Relaxed surfaces of Al2CuPd (Fm-3m)

Miller indices refer to the conventional cell with roughly a = 6.0 Å. A slab's termination, or an adsorbate's site, needn't be the most stable one. Unless it was free, the lattice is the bulk crystal's, which may come from another functional.

A (110) slab (8 Al, 4 Cu and 4 Pd atoms), relaxed in RPBE:
16
Lattice="4.325 0 0 0 6.1165 0 0 0 20.7676" pbc="T T F"
Cu 0 3.058 6.975
Al 2.163 1.599 7.105
Al 2.163 4.518 7.105
Pd 0 0 7.185
Al 0 1.595 9.18
Al 0 4.521 9.18
Cu 2.163 0 9.293
Pd 2.163 3.058 9.54
Pd 0 0 11.228
Cu 0 3.058 11.474
Al 2.163 1.463 11.588
Al 2.163 4.653 11.588
Pd 2.163 3.058 13.582
Al 0 1.46 13.662
Al 0 4.657 13.662
Cu 2.163 0 13.792

A (110) slab with H added as an adsorbate (16 Al, 8 Cu, 1 H and 8 Pd atoms), relaxed in RPBE with the first 16 atoms held:
33
Lattice="4.325 6.1165 0 -4.325 6.1165 0 0 0 20.7676" pbc="T T F"
Cu 0 3.058 5.725
Cu 0 9.175 5.725
Pd 0 0 5.935
Al -2.163 4.518 5.855
Al 2.163 4.518 5.855
Pd 0 6.117 5.935
Al -2.163 7.715 5.855
Al 2.163 7.715 5.855
Al 0 1.595 7.93
Al 0 4.521 7.93
Al 0 7.712 7.93
Al 0 10.638 7.93
Cu -2.163 6.117 8.043
Cu 2.163 6.117 8.043
Pd -2.163 3.058 8.29
Pd 2.163 3.058 8.29
Pd 4.312 6.117 9.982
Pd 0.017 6.117 10.079
Cu 0.009 3.029 10.185
Cu 0.009 9.204 10.185
Al 2.181 4.645 10.289
Al -2.152 4.662 10.346
Al -2.152 7.571 10.346
Al 2.181 7.588 10.289
Pd -2.117 3.01 12.322
Pd -2.117 9.223 12.322
Al 0.063 1.469 12.419
Al 0.036 4.571 12.364
Cu 2.25 6.117 12.402
Al 0.036 7.662 12.364
Al 0.063 10.764 12.419
Cu -2.112 6.117 12.626
H -0.583 6.117 13.398

A (110) slab with H added as an adsorbate (16 Al, 8 Cu, 1 H and 8 Pd atoms), relaxed in RPBE with the first 16 atoms held:
33
Lattice="4.325 6.1165 0 -4.325 6.1165 0 0 0 20.7676" pbc="T T F"
Cu 0 3.058 5.725
Cu 0 9.175 5.725
Pd 0 0 5.935
Al -2.163 4.518 5.855
Al 2.163 4.518 5.855
Pd 0 6.117 5.935
Al -2.163 7.715 5.855
Al 2.163 7.715 5.855
Al 0 1.595 7.93
Al 0 4.521 7.93
Al 0 7.712 7.93
Al 0 10.638 7.93
Cu -2.163 6.117 8.043
Cu 2.163 6.117 8.043
Pd -2.163 3.058 8.29
Pd 2.163 3.058 8.29
Pd 0.01 6.092 9.984
Pd -0.006 0.021 10.063
Cu -0.009 3.047 10.241
Cu -0.012 9.179 10.219
Al 2.155 4.619 10.342
Al -2.178 4.667 10.319
Al -2.158 7.574 10.278
Al 2.128 7.574 10.305
Pd 2.129 9.194 12.307
Al -0.136 1.45 12.372
Al -0.04 4.656 12.401
Al 0.026 7.559 12.368
Pd -2.182 9.087 12.37
Al -0.058 10.708 12.415
Cu 2.12 6.06 12.548
Cu -2.217 6.13 12.57
H -2.901 7.6 13.364

A (110) slab with H added as an adsorbate (16 Al, 8 Cu, 1 H and 8 Pd atoms), relaxed in RPBE with the first 16 atoms held:
33
Lattice="4.325 6.1165 0 -4.325 6.1165 0 0 0 20.7676" pbc="T T F"
Cu 0 3.058 5.725
Cu 0 9.175 5.725
Pd 0 0 5.935
Al -2.163 4.518 5.855
Al 2.163 4.518 5.855
Pd 0 6.117 5.935
Al -2.163 7.715 5.855
Al 2.163 7.715 5.855
Al 0 1.595 7.93
Al 0 4.521 7.93
Al 0 7.712 7.93
Al 0 10.638 7.93
Cu -2.163 6.117 8.043
Cu 2.163 6.117 8.043
Pd -2.163 3.058 8.29
Pd 2.163 3.058 8.29
Pd 0 0.001 9.984
Pd 0 6.115 10.069
Cu 0 3.025 10.175
Cu 0 9.208 10.175
Al -2.165 4.653 10.321
Al 2.165 4.653 10.321
Al -2.164 7.579 10.319
Al 2.164 7.579 10.319
Pd -2.162 9.173 12.327
Pd 2.162 9.173 12.327
Al 0 1.492 12.43
Al 0 4.564 12.351
Al 0 7.667 12.351
Al 0 10.741 12.429
Cu -2.223 6.117 12.478
Cu 2.223 6.117 12.478
H 0 6.114 13.385

A (110) slab with CO added as an adsorbate (16 Al, 1 C, 8 Cu, 1 O and 8 Pd atoms), relaxed in RPBE with the first 16 atoms held:
34
Lattice="4.325 6.1165 0 -4.325 6.1165 0 0 0 20.7676" pbc="T T F"
Cu 0 3.058 5.725
Cu 0 9.175 5.725
Pd 0 0 5.935
Al -2.163 4.518 5.855
Al 2.163 4.518 5.855
Pd 0 6.117 5.935
Al -2.163 7.715 5.855
Al 2.163 7.715 5.855
Al 0 1.595 7.93
Al 0 4.521 7.93
Al 0 7.712 7.93
Al 0 10.638 7.93
Cu -2.163 6.117 8.043
Cu 2.163 6.117 8.043
Pd -2.163 3.058 8.29
Pd 2.163 3.058 8.29
Pd -0.001 0 9.975
Pd -0.001 6.116 9.975
Cu -0.007 3.058 10.233
Cu 0.006 9.175 10.233
Al -2.163 4.663 10.305
Al 2.162 7.57 10.305
Al 2.162 4.586 10.397
Al -2.163 7.647 10.397
Pd 2.161 9.175 12.294
Al -0.017 1.448 12.384
Al -0.017 4.669 12.385
Al 0.014 7.565 12.385
Al 0.014 10.785 12.385
Cu -2.164 6.1 12.493
Cu 2.161 6.133 12.494
Pd 2.16 3.059 12.751
C 2.157 3.054 14.731
O 2.153 3.048 15.883

A (110) slab with CO added as an adsorbate (16 Al, 1 C, 8 Cu, 1 O and 8 Pd atoms), relaxed in RPBE with the first 16 atoms held:
34
Lattice="4.325 6.1165 0 -4.325 6.1165 0 0 0 20.7676" pbc="T T F"
Cu 0 3.058 5.725
Cu 0 9.175 5.725
Pd 0 0 5.935
Al -2.163 4.518 5.855
Al 2.163 4.518 5.855
Pd 0 6.117 5.935
Al -2.163 7.715 5.855
Al 2.163 7.715 5.855
Al 0 1.595 7.93
Al 0 4.521 7.93
Al 0 7.712 7.93
Al 0 10.638 7.93
Cu -2.163 6.117 8.043
Cu 2.163 6.117 8.043
Pd -2.163 3.058 8.29
Pd 2.163 3.058 8.29
Pd 0.012 6.117 9.958
Pd 4.314 6.117 9.958
Cu 0.001 3.059 10.223
Cu 0 9.175 10.223
Al 2.163 4.651 10.33
Al 2.163 7.583 10.331
Al -2.162 4.688 10.382
Al -2.162 7.546 10.383
Pd -2.162 3.056 12.317
Pd 2.163 3.062 12.317
Al 0.011 1.457 12.391
Al -0.01 4.661 12.391
Al -0.01 7.573 12.391
Al 0.011 10.778 12.39
Cu 2.163 6.117 12.521
Cu -2.162 6.118 13.085
C -2.161 6.121 14.996
O -2.161 6.126 16.146

A (110) slab (16 Al, 8 Cu and 8 Pd atoms), relaxed in RPBE with the first 16 atoms held:
32
Lattice="4.325 6.1165 0 -4.325 6.1165 0 0 0 20.7676" pbc="T T F"
Cu 0 3.058 5.725
Cu 0 9.175 5.725
Pd 0 0 5.935
Al -2.163 4.518 5.855
Al 2.163 4.518 5.855
Pd 0 6.117 5.935
Al -2.163 7.715 5.855
Al 2.163 7.715 5.855
Al 0 1.595 7.93
Al 0 4.521 7.93
Al 0 7.712 7.93
Al 0 10.638 7.93
Cu -2.163 6.117 8.043
Cu 2.163 6.117 8.043
Pd -2.163 3.058 8.29
Pd 2.163 3.058 8.29
Pd 0 0 9.981
Pd 0 6.117 9.981
Cu 0 3.058 10.223
Cu 0 9.175 10.223
Al -2.163 4.652 10.332
Al 2.162 4.651 10.332
Al -2.163 7.582 10.332
Al 2.162 7.581 10.332
Pd -2.163 3.058 12.324
Pd 2.162 3.058 12.326
Al 0 1.467 12.415
Al 0 4.649 12.415
Al 0 7.584 12.415
Al 0 10.766 12.415
Cu -2.163 6.117 12.524
Cu 2.162 6.116 12.524
